Relaxed structures from a DFT study of Rh on Si's site at the Lomer edge dislocation in Si (Fd-3m)

They can include metastable forms and reference structures, such as a clean host or a free molecule. Learned potentials proposed many of the starting structures, and made any amorphous part.

The defect in the dipole's cell (RhSi559, charge +1), relaxed in r2SCAN:
560
Lattice="19.118 -19.3038 -1.9265 19.1181 19.3038 1.9234 0 0 15.3992" pbc="T T T"
Si 19.202 -17.249 -0.001
Si 21.218 -15.865 -0.002
Si 17.395 -15.84 -0.001
Si 15.899 -11.677 0
Si 19.63 -11.739 -0.002
Si 23.47 -11.731 -0.002
Si 12.115 -11.563 -0.003
Si 25.45 -10.366 -0.002
Si 10.194 -10.29 -0.006
Si 14.048 -10.302 -0.009
Si 17.787 -10.315 -0.001
Si 21.553 -10.343 -0.002
Si 8.273 -6.47 0.001
Si 12.114 -6.47 0
Si 15.825 -6.309 0
Si 19.53 -6.192 -0.001
Si 23.397 -6.163 -0.002
Si 27.35 -6.03 -0.002
Si 31.274 -6.031 -0.002
Si 10.193 -5.236 0
Si 6.489 -5.022 0
Si 13.898 -5.021 0
Si 17.577 -4.815 -0.001
Si 21.394 -4.804 -0.001
Si 25.289 -4.735 -0.003
Si 33.336 -4.736 -0.002
Si 29.312 -4.567 -0.002
Si 9.002 -1.243 0
Si 11.384 -1.244 0
Si 5.411 -0.765 0
Si 14.975 -0.764 -0.001
Si 1.541 -0.709 0
Si 18.846 -0.709 -0.001
Si 22.718 -0.666 -0.003
Si 35.906 -0.666 -0.004
Si 26.655 -0.534 -0.006
Si 31.97 -0.534 -0.007
Si 18.852 -18.592 1.924
Si 17.584 -14.485 1.924
Si 21.398 -14.495 1.923
Si 19.535 -13.105 1.924
Si 23.398 -13.133 1.923
Si 15.832 -12.991 1.924
Si 10.194 -9.013 1.924
Si 14.043 -9.016 1.92
Si 17.784 -8.982 1.924
Si 21.552 -8.952 1.923
Si 25.45 -8.93 1.923
Si 29.312 -8.923 1.923
Si 8.262 -7.748 1.924
Si 12.125 -7.747 1.923
Si 15.89 -7.628 1.921
Si 19.628 -7.559 1.923
Si 23.47 -7.565 1.923
Si 27.376 -7.479 1.923
Si 10.193 -3.992 1.925
Si 6.583 -3.721 1.925
Si 13.804 -3.721 1.925
Si 17.386 -3.46 1.924
Si 21.214 -3.433 1.923
Si 25.163 -3.334 1.919
Si 33.462 -3.334 1.92
Si 29.313 -3.104 1.922
Si 8.505 -2.477 1.925
Si 11.882 -2.477 1.925
Si 4.986 -2.098 1.925
Si 15.4 -2.097 1.924
Si 19.196 -2.052 1.924
Si 23.055 -2.017 1.923
Si 35.569 -2.017 1.922
Si 27.062 -1.886 1.923
Si 31.563 -1.886 1.923
Si 7.94 1.897 1.925
Si 12.447 1.896 1.924
Si 3.94 2.022 1.925
Si 16.448 2.022 1.924
Si 20.304 2.055 1.924
Si 24.097 2.098 1.926
Si 34.528 2.1 1.924
Si 27.614 2.482 1.926
Si 31.011 2.482 1.926
Si 10.193 3.113 1.924
Si 6.045 3.345 1.924
Si 14.342 3.344 1.924
Si 18.288 3.439 1.924
Si 22.112 3.462 1.925
Si 25.691 3.723 1.926
Si 32.933 3.724 1.925
Si 29.312 3.982 1.941
Si 8.258 7.486 1.924
Si 12.13 7.486 1.924
Si 16.035 7.572 1.924
Si 19.877 7.564 1.924
Si 23.607 7.626 1.925
Si 27.391 7.74 1.92
Si 10.194 8.93 1.924
Si 14.056 8.938 1.924
Si 17.953 8.959 1.924
Si 21.719 8.988 1.924
Si 25.458 9.001 1.915
Si 23.681 12.995 1.924
Si 16.11 13.141 1.925
Si 19.975 13.111 1.924
Si 18.111 14.5 1.924
Si 21.927 14.488 1.925
Si 19.203 -17.249 3.849
Si 21.219 -15.865 3.848
Si 17.395 -15.841 3.848
Si 15.898 -11.679 3.849
Si 19.631 -11.738 3.848
Si 23.471 -11.73 3.848
Si 12.126 -11.556 3.85
Si 25.45 -10.365 3.848
Si 10.194 -10.294 3.849
Si 14.051 -10.295 3.849
Si 17.787 -10.317 3.849
Si 21.554 -10.342 3.848
Si 8.273 -6.474 3.85
Si 12.114 -6.473 3.849
Si 15.82 -6.316 3.849
Si 19.53 -6.192 3.848
Si 23.397 -6.161 3.846
Si 27.351 -6.03 3.847
Si 31.274 -6.031 3.847
Si 10.193 -5.239 3.849
Si 6.491 -5.024 3.849
Si 13.897 -5.023 3.849
Si 17.574 -4.819 3.848
Si 21.394 -4.803 3.848
Si 25.29 -4.733 3.846
Si 33.334 -4.733 3.847
Si 29.312 -4.567 3.847
Si 9.003 -1.243 3.849
Si 11.384 -1.243 3.85
Si 5.412 -0.765 3.85
Si 14.974 -0.764 3.849
Si 18.845 -0.709 3.849
Si 22.718 -0.666 3.849
Si 35.907 -0.665 3.847
Si 26.661 -0.541 3.848
Si 31.964 -0.541 3.848
Si 7.546 0.547 3.849
Si 12.84 0.547 3.849
Si 3.605 0.669 3.85
Si 16.782 0.67 3.849
Si 20.654 0.712 3.849
Si 24.526 0.767 3.85
Si 34.1 0.768 3.849
Si 28.12 1.247 3.848
Si 30.505 1.247 3.849
Si 10.194 4.574 3.849
Si 6.171 4.743 3.849
Si 14.216 4.742 3.849
Si 18.108 4.809 3.849
Si 21.923 4.818 3.85
Si 25.601 5.025 3.849
Si 33.023 5.025 3.849
Si 8.232 6.038 3.849
Si 12.155 6.038 3.849
Si 16.107 6.17 3.849
Si 19.971 6.198 3.849
Si 23.674 6.312 3.848
Si 27.387 6.469 3.846
Si 31.237 6.47 3.846
Si 17.954 10.35 3.849
Si 21.722 10.322 3.849
Si 25.462 10.287 3.844
Si 14.057 10.373 3.849
Si 16.036 11.738 3.849
Si 19.877 11.744 3.849
Si 23.616 11.676 3.845
Si 12.13 11.825 3.849
Si 22.119 15.843 3.85
Si 18.292 15.871 3.849
Si 20.309 17.252 3.849
Si 1.542 -0.709 3.85
Si 29.312 5.248 3.862
Si 18.852 -18.592 5.773
Si 17.584 -14.485 5.773
Si 21.398 -14.495 5.773
Si 19.535 -13.105 5.773
Si 23.398 -13.133 5.773
Si 15.832 -12.991 5.774
Si 10.194 -9.012 5.774
Si 14.044 -9.016 5.778
Si 17.785 -8.981 5.773
Si 21.553 -8.951 5.773
Si 25.45 -8.93 5.773
Si 29.312 -8.922 5.773
Si 8.262 -7.748 5.776
Si 12.125 -7.747 5.775
Si 15.89 -7.627 5.777
Si 19.629 -7.558 5.773
Si 23.472 -7.563 5.773
Si 27.376 -7.478 5.773
Si 10.193 -3.992 5.773
Si 6.583 -3.722 5.774
Si 13.804 -3.721 5.773
Si 17.386 -3.46 5.772
Si 21.213 -3.434 5.773
Si 25.162 -3.337 5.772
Si 33.463 -3.337 5.773
Si 29.313 -3.106 5.773
Si 8.505 -2.477 5.774
Si 11.882 -2.477 5.774
Si 4.987 -2.098 5.774
Si 15.4 -2.097 5.773
Si 19.195 -2.053 5.772
Si 23.054 -2.018 5.773
Si 35.57 -2.018 5.772
Si 27.059 -1.891 5.773
Si 31.566 -1.892 5.773
Si 7.94 1.897 5.774
Si 12.447 1.896 5.774
Si 3.941 2.022 5.775
Si 16.447 2.022 5.774
Si 20.303 2.055 5.773
Si 24.099 2.1 5.773
Si 34.527 2.101 5.772
Si 27.618 2.481 5.772
Si 31.007 2.481 5.773
Si 10.193 3.113 5.774
Si 6.045 3.345 5.774
Si 14.341 3.344 5.774
Si 18.287 3.439 5.774
Si 22.112 3.462 5.774
Si 25.696 3.723 5.773
Si 32.929 3.723 5.772
Si 29.312 3.986 5.775
Si 8.258 7.486 5.774
Si 12.13 7.486 5.774
Si 16.035 7.572 5.774
Si 19.875 7.565 5.774
Si 23.608 7.625 5.773
Si 27.38 7.748 5.773
Si 10.194 8.931 5.774
Si 14.055 8.938 5.774
Si 17.952 8.96 5.775
Si 21.719 8.987 5.773
Si 25.454 9.008 5.773
Si 23.685 12.988 5.773
Si 16.11 13.142 5.773
Si 19.975 13.111 5.774
Si 18.112 14.501 5.774
Si 21.931 14.484 5.773
Si 19.203 -17.25 7.698
Si 21.218 -15.865 7.698
Si 17.395 -15.841 7.697
Si 15.898 -11.677 7.697
Si 19.63 -11.738 7.698
Si 23.47 -11.731 7.698
Si 12.116 -11.563 7.702
Si 25.45 -10.365 7.698
Si 10.194 -10.29 7.704
Si 14.048 -10.302 7.707
Si 17.787 -10.315 7.698
Si 21.553 -10.342 7.698
Si 8.273 -6.47 7.699
Si 12.114 -6.469 7.698
Si 15.825 -6.308 7.698
Si 19.531 -6.191 7.698
Si 23.398 -6.161 7.699
Si 27.351 -6.03 7.698
Si 31.274 -6.03 7.698
Si 10.193 -5.236 7.699
Si 6.489 -5.021 7.699
Si 13.898 -5.021 7.699
Si 17.578 -4.814 7.698
Si 21.395 -4.803 7.698
Si 25.291 -4.733 7.699
Si 33.334 -4.733 7.699
Si 29.312 -4.567 7.698
Si 9.003 -1.244 7.698
Si 11.384 -1.244 7.699
Si 5.412 -0.765 7.699
Si 14.974 -0.764 7.698
Si 1.543 -0.71 7.699
Si 18.845 -0.71 7.698
Si 22.718 -0.666 7.698
Si 35.907 -0.665 7.697
Si 26.661 -0.541 7.698
Si 31.964 -0.541 7.698
Si 7.546 0.546 7.699
Si 12.84 0.546 7.699
Si 3.606 0.669 7.699
Si 16.782 0.669 7.698
Si 20.654 0.711 7.698
Si 24.526 0.767 7.697
Si 34.1 0.768 7.696
Si 28.12 1.247 7.696
Si 30.505 1.247 7.697
Si 10.194 4.574 7.699
Si 6.171 4.743 7.699
Si 14.216 4.742 7.699
Si 18.108 4.809 7.699
Si 21.923 4.818 7.698
Si 25.601 5.025 7.697
Si 33.023 5.025 7.696
Si 29.312 5.248 7.689
Si 8.232 6.038 7.699
Si 12.155 6.038 7.699
Si 16.107 6.17 7.699
Si 19.971 6.198 7.699
Si 23.674 6.313 7.698
Si 27.387 6.469 7.7
Si 31.237 6.469 7.7
Si 21.721 10.323 7.698
Si 25.462 10.287 7.702
Si 14.056 10.374 7.699
Si 17.953 10.351 7.699
Si 16.035 11.74 7.7
Si 19.877 11.745 7.699
Si 23.615 11.677 7.701
Si 12.13 11.826 7.699
Si 22.119 15.843 7.697
Si 18.293 15.87 7.699
Si 20.31 17.251 7.697
Si 18.849 -18.592 9.623
Si 17.583 -14.486 9.623
Si 21.397 -14.496 9.623
Si 19.535 -13.105 9.624
Si 23.397 -13.133 9.623
Si 15.838 -12.986 9.623
Si 10.194 -9.004 9.625
Si 14.051 -9.005 9.623
Si 17.785 -8.98 9.623
Si 21.553 -8.952 9.622
Si 25.45 -8.93 9.623
Si 29.312 -8.923 9.623
Si 8.26 -7.743 9.624
Si 12.127 -7.743 9.624
Si 15.896 -7.62 9.622
Si 19.629 -7.558 9.623
Si 23.471 -7.565 9.623
Si 27.376 -7.479 9.623
Si 10.193 -3.991 9.624
Si 6.583 -3.72 9.624
Si 13.804 -3.72 9.624
Si 17.387 -3.459 9.623
Si 21.214 -3.433 9.623
Si 25.163 -3.334 9.625
Si 33.462 -3.334 9.626
Si 29.313 -3.105 9.624
Si 8.505 -2.476 9.624
Si 11.882 -2.477 9.624
Si 4.986 -2.097 9.625
Si 15.401 -2.096 9.623
Si 19.197 -2.052 9.623
Si 23.055 -2.017 9.623
Si 35.569 -2.017 9.622
Si 27.062 -1.886 9.623
Si 31.563 -1.886 9.623
Si 7.94 1.896 9.624
Si 12.447 1.896 9.624
Si 3.94 2.022 9.624
Si 16.448 2.022 9.623
Si 20.304 2.054 9.623
Si 24.097 2.098 9.621
Si 34.528 2.1 9.62
Si 27.614 2.482 9.618
Si 31.011 2.482 9.619
Si 10.193 3.113 9.624
Si 6.045 3.345 9.624
Si 14.342 3.344 9.624
Si 18.288 3.438 9.624
Si 22.112 3.462 9.623
Si 25.691 3.723 9.62
Si 32.933 3.723 9.62
Si 29.313 3.983 9.611
Si 8.258 7.486 9.624
Si 12.13 7.486 9.624
Si 16.035 7.572 9.624
Si 19.877 7.565 9.624
Si 23.607 7.626 9.621
Si 27.391 7.741 9.625
Si 10.194 8.931 9.624
Si 14.056 8.938 9.624
Si 17.952 8.96 9.624
Si 21.719 8.989 9.623
Si 25.458 9.001 9.631
Si 23.68 12.995 9.622
Si 16.109 13.142 9.625
Si 19.975 13.111 9.624
Si 18.111 14.501 9.624
Si 21.927 14.489 9.623
Si 19.183 -17.247 11.548
Si 21.208 -15.865 11.548
Si 17.37 -15.837 11.548
Si 15.898 -11.676 11.548
Si 19.631 -11.737 11.548
Si 23.471 -11.731 11.547
Si 12.129 -11.539 11.548
Si 25.45 -10.366 11.547
Si 10.194 -10.284 11.549
Si 14.057 -10.285 11.549
Si 17.787 -10.315 11.548
Si 21.554 -10.342 11.547
Si 8.272 -6.469 11.549
Si 12.115 -6.468 11.549
Si 15.825 -6.309 11.549
Si 19.53 -6.192 11.548
Si 23.397 -6.162 11.547
Si 27.351 -6.03 11.548
Si 31.274 -6.031 11.548
Si 10.193 -5.236 11.549
Si 6.489 -5.021 11.549
Si 13.898 -5.02 11.549
Si 17.577 -4.815 11.548
Si 21.395 -4.804 11.548
Si 25.289 -4.735 11.548
Si 33.335 -4.735 11.548
Si 29.312 -4.567 11.548
Si 9.002 -1.243 11.549
Si 11.384 -1.243 11.549
Si 14.975 -0.764 11.549
Si 18.847 -0.709 11.549
Si 22.718 -0.667 11.549
Si 35.906 -0.666 11.548
Si 7.545 0.547 11.549
Si 12.841 0.546 11.549
Si 3.604 0.669 11.55
Si 16.783 0.67 11.548
Si 20.657 0.711 11.548
Si 24.526 0.767 11.545
Si 34.1 0.768 11.544
Si 28.123 1.256 11.54
Si 30.501 1.255 11.54
Si 10.194 4.574 11.549
Si 6.17 4.742 11.549
Si 14.217 4.742 11.549
Si 18.109 4.808 11.549
Si 21.923 4.817 11.549
Si 25.591 5.026 11.54
Si 33.034 5.027 11.54
Si 29.313 5.248 11.526
Si 8.232 6.038 11.549
Si 12.155 6.038 11.549
Si 16.108 6.17 11.549
Si 19.972 6.198 11.549
Si 23.668 6.317 11.547
Si 21.72 10.324 11.548
Si 25.455 10.298 11.547
Si 14.056 10.373 11.549
Si 17.953 10.351 11.549
Si 16.035 11.738 11.549
Si 19.876 11.745 11.548
Si 23.61 11.683 11.546
Si 12.13 11.825 11.549
Si 22.118 15.844 11.549
Si 18.292 15.871 11.549
Si 20.309 17.252 11.548
Si 5.411 -0.765 11.55
Si 1.541 -0.709 11.55
Si 26.655 -0.535 11.552
Si 31.971 -0.535 11.552
Si 27.378 6.464 11.57
Si 31.247 6.465 11.57
Si 18.849 -18.592 13.474
Si 17.583 -14.485 13.473
Si 21.397 -14.495 13.472
Si 19.535 -13.105 13.472
Si 23.397 -13.133 13.472
Si 15.837 -12.986 13.474
Si 10.194 -9.004 13.473
Si 14.051 -9.005 13.474
Si 17.785 -8.98 13.473
Si 21.553 -8.952 13.472
Si 25.45 -8.93 13.472
Si 29.312 -8.923 13.472
Si 8.26 -7.743 13.474
Si 12.127 -7.743 13.474
Si 15.896 -7.62 13.475
Si 19.629 -7.558 13.473
Si 23.471 -7.565 13.472
Si 27.376 -7.479 13.472
Si 10.193 -3.991 13.474
Si 6.583 -3.721 13.475
Si 13.804 -3.72 13.474
Si 17.387 -3.459 13.473
Si 21.213 -3.435 13.473
Si 25.161 -3.337 13.472
Si 33.464 -3.338 13.473
Si 29.313 -3.104 13.473
Si 8.505 -2.476 13.474
Si 11.882 -2.477 13.474
Si 4.986 -2.098 13.475
Si 15.401 -2.096 13.473
Si 19.196 -2.052 13.473
Si 23.054 -2.019 13.473
Si 35.57 -2.019 13.472
Si 27.056 -1.888 13.473
Si 31.568 -1.888 13.473
Si 7.938 1.897 13.474
Si 12.449 1.896 13.474
Si 3.933 2.023 13.475
Si 16.456 2.023 13.473
Si 20.324 2.056 13.473
Si 24.137 2.1 13.473
Si 34.489 2.1 13.472
Si 27.666 2.511 13.47
Si 30.961 2.51 13.47
Si 10.193 3.113 13.474
Si 6.041 3.345 13.474
Si 14.346 3.344 13.474
Si 18.299 3.439 13.473
Si 22.137 3.465 13.474
Si 25.729 3.748 13.472
Si 32.897 3.748 13.471
Rh 29.314 4.053 13.479
Si 8.258 7.486 13.474
Si 12.13 7.486 13.474
Si 16.035 7.572 13.474
Si 19.875 7.566 13.473
Si 23.608 7.628 13.473
Si 27.377 7.764 13.471
Si 10.194 8.93 13.474
Si 14.055 8.938 13.474
Si 17.952 8.96 13.474
Si 21.718 8.989 13.473
Si 25.449 9.017 13.473
Si 23.681 12.994 13.473
Si 16.11 13.141 13.474
Si 19.975 13.111 13.474
Si 18.111 14.5 13.474
Si 21.928 14.488 13.473
Si 7.545 0.546 15.399
Si 12.841 0.546 15.399
Si 3.604 0.669 15.4
Si 16.783 0.669 15.398
Si 20.656 0.711 15.399
Si 24.526 0.767 15.401
Si 34.099 0.769 15.399
Si 28.123 1.257 15.402
Si 30.501 1.258 15.403
Si 10.194 4.574 15.399
Si 6.17 4.742 15.399
Si 14.217 4.742 15.399
Si 18.109 4.808 15.398
Si 21.924 4.817 15.398
Si 25.59 5.025 15.404
Si 33.034 5.026 15.404
Si 29.312 5.253 15.43
Si 8.232 6.038 15.399
Si 12.155 6.038 15.399
Si 16.108 6.17 15.398
Si 19.972 6.197 15.397
Si 23.669 6.317 15.398
Si 27.376 6.465 15.373
Si 31.248 6.465 15.373
Si 21.721 10.324 15.398
Si 25.455 10.297 15.399
Si 14.056 10.373 15.399
Si 17.953 10.35 15.399
Si 16.035 11.738 15.399
Si 19.876 11.745 15.398
Si 23.61 11.683 15.399
Si 12.13 11.825 15.399
Si 22.118 15.844 15.399
Si 18.293 15.869 15.399
Si 20.309 17.251 15.398
